Relaxed structures from a DFT study of a neutral In atom on Al's site in clean AlN(0001)-2×2 with Al adatoms

They can include metastable forms, forms that only their symmetry keeps from distorting, and reference structures, such as a clean host or a free molecule. Many lattices were held, and may come from another functional. Learned potentials proposed many of the starting structures, and made any amorphous part.

A slab (62 Al, 3 B, 9 F, 9 H, 1 In and 60 N atoms), relaxed in r2SCAN+rVV10 with the first 45 atoms held:
144
Lattice="10.7519 0 0 -5.3759 9.3114 0 0 0 27.5" pbc="T T F"
F 0.502 0.077 6
F 2.504 1.078 6
F 7.746 1.948 6
F 5.878 3.181 6
F 7.88 4.182 6
F 2.37 5.052 6
F 0.502 6.285 6
F 2.504 7.286 6
F -3.006 8.156 6
B 1.792 0 6.457
B 7.168 3.104 6.457
B 1.792 6.208 6.457
H 7.168 0 6.987
H -0.896 1.552 6.987
H 4.48 1.552 6.987
H 1.792 3.104 6.987
H -0.896 4.656 6.987
H 4.48 4.656 6.987
H -3.584 6.208 6.987
H -0.896 7.76 6.987
H 4.48 7.76 6.987
N 1.792 0 7.997
N 7.168 0 7.997
N -0.896 1.552 7.997
N 4.48 1.552 7.997
N 1.792 3.104 7.997
N 7.168 3.104 7.997
N -0.896 4.656 7.997
N 4.48 4.656 7.997
N -3.584 6.208 7.997
N 1.792 6.208 7.997
N -0.896 7.76 7.997
N 4.48 7.76 7.997
Al 3.584 0 8.585
Al 8.96 0 8.585
Al 0.896 1.552 8.585
Al 6.272 1.552 8.585
Al -1.792 3.104 8.585
Al 3.584 3.104 8.585
Al 0.896 4.656 8.585
Al 6.272 4.656 8.585
Al -1.792 6.208 8.585
Al 3.584 6.208 8.585
Al -4.48 7.76 8.585
Al 0.896 7.76 8.585
N 6.269 1.545 10.476
N 0.892 1.559 10.491
N -1.791 3.113 10.466
N 3.595 3.106 10.459
N 0.888 4.659 10.466
N 6.268 4.662 10.468
N -1.792 6.208 10.469
N 3.591 6.208 10.476
N 6.264 7.742 10.465
N 0.892 7.766 10.468
N -1.773 9.31 10.465
N 3.577 9.303 10.459
Al 4.48 1.551 11.1
Al 9.831 1.554 11.077
Al 1.803 3.126 11.077
Al 7.161 3.107 11.081
Al -0.895 4.654 11.1
Al 4.487 4.661 11.099
Al 1.792 6.215 11.081
Al 7.166 6.2 11.099
Al -0.889 7.757 11.099
Al 4.481 7.759 11.1
Al -3.571 9.29 11.055
Al 1.784 9.308 11.099
N 9.684 1.551 12.932
N 1.879 3.252 12.931
N -3.498 9.162 12.918
N 4.469 1.553 12.988
N 7.137 3.113 12.973
N -0.892 4.648 12.989
N 4.503 4.677 12.982
N 1.799 6.239 12.973
N 7.176 6.176 12.982
N -0.873 7.736 12.982
N 4.484 7.77 12.988
N 1.762 9.302 12.982
Al 6.268 1.553 13.595
Al 3.616 3.137 13.601
Al 8.914 3.115 13.597
Al 0.909 4.701 13.596
Al 6.273 4.655 13.616
Al -1.79 6.204 13.6
Al 3.585 6.212 13.595
Al 6.286 7.718 13.596
Al 0.897 7.758 13.616
Al -1.763 9.279 13.595
Al 3.54 9.3 13.602
In 0.898 1.549 13.683
N 8.954 0.01 15.483
N 6.275 1.552 15.477
N 3.577 3.113 15.482
N 8.953 3.094 15.48
N 0.907 4.656 15.48
N 6.272 4.655 15.519
N -1.794 6.21 15.479
N 3.581 6.205 15.476
N -4.469 7.761 15.479
N 0.895 7.759 15.518
N -1.799 9.302 15.479
N 0.896 1.552 15.821
Al 7.169 0.012 16.119
Al 4.476 1.551 16.086
Al 7.169 3.091 16.12
Al -0.895 4.652 16.087
Al 4.468 4.66 16.119
Al -3.575 6.215 16.119
Al 1.801 6.2 16.119
Al -0.908 7.755 16.119
Al 4.482 7.763 16.086
Al 9.786 1.553 16.189
Al 1.826 3.165 16.188
Al -3.55 9.252 16.189
N 4.475 1.551 17.919
N -0.895 4.651 17.919
N 4.482 7.763 17.919
N 7.175 0.009 18.017
N 7.175 3.094 18.017
N 4.467 4.653 18.016
N -3.581 6.219 18.016
N 1.795 6.196 18.017
N -0.908 7.762 18.017
N 9.806 1.552 18.083
N 1.816 3.147 18.083
N -3.56 9.268 18.083
Al 0.895 1.552 18.328
Al 6.271 4.656 18.48
Al 0.896 7.759 18.48
Al 3.62 0.024 18.72
Al 6.248 1.551 18.681
Al -1.79 3.147 18.72
Al 3.62 3.079 18.719
Al 0.855 4.675 18.719
Al -1.781 6.187 18.681
Al 3.595 6.228 18.68
Al 6.232 7.74 18.72
Al 3.586 9.268 18.719
Al 4.532 1.553 20.52
Al -0.923 4.701 20.52
Al 4.452 7.713 20.518
